Relaxed structures from a DFT study of a free-standing (-111) film of 3 cation layers cut from monoclinic (P21/c) HfO2; with 4 × (O replaced by 2 F) on each face per 44 Å² cell

They can include metastable forms, forms that only their symmetry keeps from distorting, and reference structures, such as a clean host or a free molecule. Many lattices were held, and may come from another functional. Learned potentials proposed many of the starting structures, and made any amorphous part.

A film (16 F, 12 Hf and 16 O atoms), relaxed in r2SCAN+rVV10:
44
Lattice="6.6928 0 0 3.2212 6.5086 0 0 0 25.5" pbc="T T F"
F 3.747 4.364 7
F 4.935 0.711 7.682
F 0.788 1.587 8.165
F 5.375 5.988 8.229
F 8.411 4.428 8.535
O 5.68 3.482 8.791
Hf 3.844 4.415 8.858
Hf 5.49 1.553 9.294
O 3.466 2.376 9.299
Hf 2.091 0.968 9.615
F 3.216 6.347 9.617
Hf 7.023 4.326 9.989
F 7.344 6.443 10.017
O 7.36 2.301 10.391
O 5.204 5.29 10.525
F 2.383 4.384 10.873
O 5.171 1.848 11.465
O 2.338 1.086 11.827
O 6.915 4.182 12.106
Hf 7.03 1.957 12.47
Hf 5.329 5.577 12.533
O 3.392 6.435 12.56
O 4.053 4.035 12.941
Hf 3.887 2.005 13.03
Hf 8.81 4.893 12.967
O 7.224 6.288 13.395
O 1.886 2.876 13.674
O 5.746 2.113 14.036
F 5.062 6.087 14.628
O 8.934 5.181 14.976
O 3.557 1.661 15.11
F 6.793 4.028 15.483
Hf 7.115 6.144 15.512
Hf 2.133 2.994 15.885
F 4.229 4.124 15.883
O 7.45 1.586 16.202
Hf 5.426 2.409 16.206
Hf 3.601 6.056 16.642
O 5.237 0.479 16.709
F 5.727 6.042 16.966
F 3.435 2.375 17.336
F 8.761 4.482 17.27
F 5.98 3.254 17.818
F 3.696 6.105 18.5

A film (16 F, 12 Hf and 16 O atoms), relaxed in r2SCAN+rVV10:
44
Lattice="6.6928 0 0 3.2212 6.5086 0 0 0 25.7" pbc="T T F"
F 3.857 4.16 7.011
F 5.173 0.975 7.683
F 1.403 1.695 8.014
F 5.397 5.816 8.288
F 8.452 4.46 8.517
F 5.79 3.435 8.702
Hf 3.81 4.43 8.853
O 3.564 2.484 9.439
Hf 5.399 1.468 9.511
F 3.329 6.408 9.519
Hf 2.2 0.957 9.598
Hf 7.069 4.459 10.038
O 7.305 6.463 9.985
O 7.318 2.275 10.341
O 5.142 5.064 10.571
F 2.372 4.459 10.888
O 5.155 1.886 11.577
O 2.331 1.049 11.867
O 6.957 4.217 12.128
Hf 7.055 1.959 12.449
Hf 5.323 5.545 12.571
O 3.397 6.426 12.565
O 4.048 4.026 13.04
Hf 8.818 4.904 13.041
Hf 3.842 1.986 13.125
O 7.224 6.304 13.519
O 1.868 2.871 13.663
O 5.762 2.074 14.028
F 5.071 5.974 14.685
O 9.037 5.161 15.054
O 3.54 1.82 15.248
O 6.835 4.018 15.601
Hf 7.083 6.056 15.604
F 0.768 1.443 15.92
Hf 5.453 2.501 16.035
Hf 2.039 3.171 15.957
F 4.122 4.053 16.417
O 5.262 0.571 16.636
Hf 3.525 6.052 16.861
F 5.639 6.12 17.047
F 8.689 4.713 17.416
F 2.512 2.279 17.585
F 6.168 2.784 17.802
F 3.618 6.353 18.689

A film (16 F, 12 Hf and 16 O atoms), relaxed in r2SCAN+rVV10:
44
Lattice="6.6928 0 0 3.2212 6.5086 0 0 0 25.7" pbc="T T F"
F 3.809 4.124 6.982
F 4.741 1.175 7.843
F 1.699 1.671 8.066
F 5.445 5.745 8.246
F 8.477 4.347 8.601
Hf 3.898 4.415 8.812
O 5.636 3.388 9.019
F 3.311 6.418 9.231
Hf 5.453 1.46 9.609
Hf 2.175 0.781 9.695
F 3.442 2.51 9.733
Hf 7.032 4.421 10.042
O 7.295 6.452 10.045
O 7.37 2.143 10.404
O 5.085 5.311 10.607
F 2.37 4.494 10.95
O 5.15 1.883 11.62
O 2.36 1.066 11.984
O 6.905 4.192 12.129
Hf 7.07 1.964 12.512
Hf 5.33 5.565 12.64
O 3.397 6.442 12.636
O 4.048 4.036 13.065
Hf 8.808 4.912 13.062
Hf 3.845 2.006 13.189
O 7.233 6.287 13.573
O 1.863 2.903 13.716
O 5.765 2.087 14.08
F 5.075 5.983 14.751
O 9.054 5.166 15.095
O 3.544 1.829 15.297
O 6.841 4.027 15.652
Hf 7.104 6.058 15.659
F 0.781 1.458 15.963
Hf 2.046 3.188 16.008
Hf 5.462 2.511 16.091
F 4.132 4.059 16.478
O 5.28 0.583 16.681
Hf 3.546 6.063 16.888
F 5.659 6.132 17.1
F 8.687 4.735 17.454
F 2.52 2.298 17.637
F 6.187 2.792 17.853
F 3.633 6.352 18.718

A film (16 F, 12 Hf and 16 O atoms), relaxed in r2SCAN+rVV10:
44
Lattice="6.6928 0 0 3.2212 6.5086 0 0 0 25.6" pbc="T T F"
F 3.867 4.166 6.999
F 5.182 0.983 7.687
F 1.425 1.713 8.005
F 5.401 5.83 8.286
F 8.466 4.468 8.515
F 5.803 3.444 8.698
Hf 3.825 4.44 8.84
O 3.575 2.497 9.439
Hf 5.405 1.473 9.518
F 3.341 6.414 9.515
Hf 2.208 0.975 9.594
Hf 7.089 4.458 10.04
O 7.307 6.468 9.99
O 7.318 2.278 10.335
O 5.155 5.059 10.566
F 2.379 4.472 10.894
O 5.159 1.891 11.581
O 2.324 1.079 11.867
O 6.972 4.193 12.13
Hf 7.059 1.977 12.461
Hf 5.313 5.55 12.54
O 3.399 6.432 12.546
Hf 3.857 1.984 13.14
O 4.045 4.037 13.054
Hf 8.824 4.919 13.06
O 7.165 6.276 13.47
O 1.898 2.881 13.733
O 5.757 2.069 14.02
F 5.065 5.996 14.706
O 8.982 5.41 15.035
O 3.597 1.682 15.266
O 6.83 4.001 15.611
Hf 7.047 6.011 15.56
Hf 2.016 2.985 16.007
Hf 5.511 2.487 16.083
F 4.104 4.055 16.086
O 7.341 1.464 16.162
Hf 3.619 6.029 16.76
F 5.113 0.516 16.902
F 5.671 6.001 17.085
F 8.737 4.638 17.315
F 2.8 2.247 17.595
F 5.735 2.976 17.914
F 3.576 6.305 18.601
